Relaxed surfaces of CaBi2O6 (P-31m)

Miller indices refer to the conventional cell with roughly a = 5.5 Å, c = 5.0 Å. A slab's termination, or an adsorbate's site, needn't be the most stable one. Unless it was free, the lattice is the bulk crystal's, which may come from another functional.

A (0001) slab (12 Bi, 6 Ca and 36 O atoms), relaxed in r2SCAN:
54
Lattice="5.5339 0 0 0 9.5849 0 0 0 30.0199" pbc="T T F"
Ca 0.066 0 8.099
O 1.652 2.815 8.746
O 1.652 6.77 8.746
O 2.142 0 8.799
O 4.49 1.743 8.839
O 4.844 4.792 8.825
O 4.49 7.842 8.839
Bi 2.753 1.624 10.029
Bi 0.014 3.222 9.961
Bi 0.014 6.363 9.961
Bi 2.753 7.961 10.029
O 3.554 0 11.127
O 0.947 1.683 11.132
O 3.771 3.09 11.127
O 0.851 4.792 11.122
O 3.771 6.495 11.127
O 0.947 7.902 11.132
Ca 5.523 0 12.532
Ca 2.778 4.792 12.501
O 1.996 0 13.871
O 4.531 1.726 13.868
O 1.774 3.062 13.863
O 4.766 4.792 13.857
O 1.774 6.523 13.863
O 4.531 7.859 13.868
Bi 2.765 1.597 15.018
Bi 0.002 3.195 15.002
Bi 0.002 6.39 15.002
Bi 2.765 7.987 15.018
O 0.771 4.792 16.149
O 3.535 0 16.163
O 0.993 1.731 16.157
O 3.77 3.066 16.152
O 3.77 6.519 16.152
O 0.993 7.854 16.157
Ca 5.523 0 17.519
Ca 2.777 4.792 17.488
O 1.916 0 18.898
O 4.53 1.702 18.893
O 1.82 3.109 18.888
O 4.747 4.792 18.893
O 1.82 6.476 18.888
O 4.53 7.883 18.893
Bi 0.014 3.169 19.991
Bi 0.014 6.416 19.991
Bi 2.753 1.571 20.059
Bi 2.753 8.014 20.059
O 3.457 0 21.195
O 3.811 3.049 21.181
O 0.625 4.792 21.221
O 3.811 6.536 21.181
O 1.115 1.977 21.274
O 1.115 7.608 21.274
Ca 2.701 4.792 21.921

A (0001) slab (6 Bi, 3 Ca and 18 O atoms), relaxed in r2SCAN with the first 9 atoms held:
27
Lattice="5.5339 0 0 -2.7669 4.7925 0 0 0 28.6631" pbc="T T F"
O 1.992 0 12.51
O -0.996 1.725 12.51
O 1.771 3.067 12.51
Bi 2.767 1.597 13.653
Bi 0 3.195 13.653
O 3.542 0 14.796
O 0.996 1.725 14.796
O -1.771 3.067 14.796
Ca 0 0 16.153
O 1.997 0 7.536
O -0.998 1.729 7.536
O 1.768 3.063 7.536
Bi 2.767 1.597 8.61
Bi 0 3.195 8.61
O 3.522 0 9.826
O 1.006 1.743 9.826
O -1.761 3.05 9.826
Ca 0 0 10.999
O 1.682 0 17.869
O -0.841 1.457 17.869
O 1.926 3.336 17.869
Bi 2.767 1.597 18.8
Bi 0 3.195 18.8
Ca 0 0 19.962
O 3.303 0 20.082
O 1.115 1.932 20.082
O -1.652 2.861 20.082

A (11-21) slab (20 Bi, 10 Ca and 60 O atoms), relaxed in r2SCAN:
90
Lattice="7.4581 0 0 -2.5979 14.6882 0 0 0 27.1248" pbc="T T F"
O 2.506 1.058 7.595
O 0.427 7.251 7.59
O 1.207 8.402 7.595
O -0.872 14.595 7.59
Bi 6.892 0.157 8.047
O 5.904 5.312 8.011
Bi 5.593 7.501 8.047
O 4.605 12.656 8.011
Ca 0.82 5.415 8.976
Ca -0.479 12.759 8.976
O 2.648 4.083 9.197
O 1.349 11.427 9.197
O 0.362 1.473 9.509
O -0.937 8.817 9.509
Bi 2.515 1.911 9.63
Bi 1.216 9.255 9.63
O 4.678 2.423 9.684
Bi 4.724 4.581 9.678
O 4.484 6.713 9.714
O 3.379 9.767 9.684
Bi 3.425 11.925 9.678
O 3.185 14.057 9.714
O 1.512 7.19 10.241
O 0.213 14.534 10.241
O -0.686 4.469 10.354
O -1.985 11.813 10.354
Ca 6.208 1.119 11.266
Ca 4.909 8.463 11.266
O 2.384 2.096 11.763
O 4.498 4.636 11.823
O 1.085 9.44 11.763
O 3.199 11.98 11.823
O -0.897 7.03 12.163
O -2.195 14.374 12.163
Bi 2.49 0.033 12.292
Bi 6.533 4.925 12.344
Bi 1.191 7.377 12.292
Bi 5.234 12.27 12.344
O 1.179 5.267 12.512
O -0.12 12.611 12.512
O 4.56 0.139 12.747
O 6.859 2.845 12.738
O 3.261 7.484 12.747
O 5.56 10.189 12.738
Ca 2.807 3.901 13.562
Ca 1.508 11.245 13.562
O 2.354 0.317 14.378
O 6.213 4.956 14.387
O 1.055 7.662 14.378
O 4.914 12.3 14.387
O 4.435 2.534 14.613
O 3.136 9.878 14.613
Bi 4.423 0.424 14.833
Bi 6.539 2.876 14.78
Bi 3.124 7.768 14.833
Bi 5.24 10.22 14.78
O 6.511 0.771 14.962
O 5.212 8.115 14.962
O 1.117 3.165 15.302
O -0.182 10.509 15.302
O 3.23 5.705 15.362
O 1.931 13.049 15.362
Ca -0.594 6.682 15.859
Ca -1.893 14.026 15.859
O 6.3 3.332 16.77
O 5.001 10.676 16.77
O 4.102 0.611 16.884
O 2.803 7.955 16.884
O 1.13 1.088 17.41
Bi 0.891 3.22 17.447
O 0.937 5.378 17.44
O -0.169 8.433 17.41
Bi -0.408 10.565 17.447
O -0.362 12.722 17.44
Bi 3.099 5.89 17.494
Bi 1.8 13.234 17.494
O 5.252 6.328 17.616
O 3.953 13.672 17.616
O 2.966 3.718 17.928
O 1.667 11.063 17.928
Ca 4.794 2.386 18.149
Ca 3.495 9.73 18.149
Bi 0.021 0.3 19.078
O -0.29 2.49 19.114
Bi -1.278 7.644 19.078
O -1.589 9.834 19.114
O 5.187 0.55 19.535
O 3.109 6.743 19.529
O 3.888 7.894 19.535
O 1.81 14.087 19.529

A (2-1-12) slab (12 Bi, 6 Ca and 36 O atoms), relaxed in r2SCAN with the first 21 atoms held:
54
Lattice="7.4581 0 0 0 9.5849 0 0 0 26.1498" pbc="T T F"
O 7.273 0 11.071
O 7.108 3.067 11.22
O 7.108 6.518 11.22
Bi 5.028 3.195 11.559
Ca 1.299 4.792 11.559
Bi 5.028 6.39 11.559
O 2.948 3.067 11.898
O 2.948 6.518 11.898
O 2.783 0 12.046
O 5.22 4.792 12.926
O 5.055 1.725 13.075
O 5.055 7.86 13.075
Ca 6.704 0 13.414
Bi 2.975 1.597 13.414
Bi 2.975 7.987 13.414
O 0.895 1.725 13.753
O 0.895 7.86 13.753
O 0.73 4.792 13.901
O 3.167 0 14.781
O 3.002 3.067 14.93
O 3.002 6.518 14.93
O 3.54 4.794 7.411
Bi 1.949 3.181 7.865
Bi 1.949 6.404 7.865
O 7.138 3.004 8.099
Ca 5.648 4.793 8.125
O 7.137 6.581 8.1
O 6.765 0 8.37
O 1.558 4.793 9.182
O 1.794 1.669 9.385
O 1.795 7.916 9.386
Bi 7.125 1.601 9.652
Bi 7.125 7.985 9.652
Ca 3.364 0 9.892
O 4.982 1.811 9.963
O 4.982 7.775 9.964
O 4.773 4.793 10.222
Ca 4.635 4.789 15.22
Bi 0.937 3.21 15.294
Bi 0.913 6.372 15.297
O 6.284 3.123 15.642
O 6.128 0.049 15.652
O 6.268 6.447 15.669
O 1.236 4.795 16.601
O 0.925 1.751 16.816
O 0.827 7.828 16.841
Bi 6.158 8.064 17.015
Ca 2.601 9.486 17.043
Bi 6.252 1.585 17.074
O 4.209 1.541 17.426
O 4.261 7.895 17.502
O 4.369 4.172 17.659
O 4.778 3.165 18.261
O 6.696 0.015 18.382

A (2-1-11) slab (20 Bi, 10 Ca and 60 O atoms), relaxed in r2SCAN:
90
Lattice="7.4581 0 0 -2.5979 14.6882 0 0 0 27.1248" pbc="T T F"
Bi 2.151 8.511 7.431
Bi 4.477 11.043 7.535
O 0.601 9.589 8.299
O 3.635 3.183 8.441
O 3.139 12.349 8.412
O 2.294 2.735 8.577
O 3.597 4.616 8.624
O 3.602 9.46 8.625
O 6.668 4.309 8.667
O 1.563 7.048 8.716
O 5.855 7.353 8.652
O 0.042 0.192 8.83
O 0.508 14.363 8.826
O -1.648 11.842 8.862
Ca 0.737 12.189 8.948
Ca 1.293 4.777 9.316
Bi 5.455 5.486 9.663
Bi 1.837 0.821 9.813
Bi -0.018 8.077 9.784
Bi 4.475 13.194 9.942
O 0.456 2.12 10.925
O -0.282 6.312 10.863
O 4.116 6.633 10.864
O -1.175 9.425 10.88
O 2.88 14.108 10.963
O 1.507 8.843 11.109
Ca 3.921 9.073 11.055
O 0.864 11.799 11.142
O 3.882 11.561 11.218
O -1.453 13.889 11.163
Ca 5.506 1.801 11.251
O 5.145 4.1 11.293
O 3.134 1.562 11.37
O 2.107 4.464 11.369
Bi 0.307 10.112 12.263
Bi 2.423 12.569 12.345
Bi 3.758 5.196 12.384
Bi 1.757 2.715 12.454
O -1.156 11.246 13.286
O 2.372 6.499 13.37
O 4.205 8.93 13.444
O 1.084 13.839 13.375
O 0.211 3.84 13.457
O 1.861 10.887 13.498
O 5.597 1.623 13.627
Ca 0 6.255 13.562
Ca -1.299 13.599 13.562
O 3.253 3.579 13.681
O -0.211 8.67 13.668
O 3.776 13.358 13.749
O 1.156 1.264 13.839
O 5.086 6.01 13.755
Bi 3.7 7.314 14.741
Bi 5.701 9.794 14.67
Bi 2.437 14.628 14.779
Bi -0.307 2.397 14.862
O 5.351 8.045 15.755
O 2.313 8.41 15.832
O 4.324 10.948 15.754
O 3.577 0.948 15.906
Ca 1.952 10.709 15.874
O 6.594 0.711 15.982
O 5.951 3.667 16.016
O -1.145 13.308 15.962
Ca 3.538 3.437 16.07
O 1.175 3.084 16.245
O -0.456 10.389 16.2
O 1.981 13.089 16.162
O 3.343 5.876 16.261
O 0.282 6.197 16.261
Bi 0.385 14.004 17.183
Bi 0.018 4.432 17.341
Bi -1.837 11.688 17.311
Bi 2.004 7.024 17.462
Ca -1.293 7.733 17.808
Ca 6.722 0.321 18.177
O 1.648 0.668 18.263
O -0.042 12.318 18.295
O 4.352 12.834 18.298
O 5.896 5.462 18.409
O 3.856 3.05 18.499
O 1.603 5.156 18.473
O 3.861 7.894 18.5
O 0.79 8.201 18.458
O 5.165 9.775 18.548
O 4.319 0.16 18.713
O 3.823 9.327 18.684
O 6.857 2.92 18.826
Bi 2.981 1.466 19.59
Bi 5.307 3.999 19.694
